Relaxed crystal structures

TmV3O9 (C2/c), relaxed in r2SCAN+U:
{"group": "C2/c", "cell": {"a": 14.803, "b": 7.301, "c": 10.576, "beta": 126.1}, "sites": [["Tm", "4c", 0.25, 0.25, 0], ["V", "4e", 0, 0.4578, 0.25], ["V", "8f", 0.1126, 0.1015, 0.1743], ["O", "4a", 0, 0, 0], ["O", "8f", 0.0651, 0.3164, 0.1901], ["O", "8f", 0.0965, 0.4122, 0.8965], ["O", "8f", 0.1521, 0.0297, 0.8266], ["O", "8f", 0.2179, 0.1303, 0.1617]]}
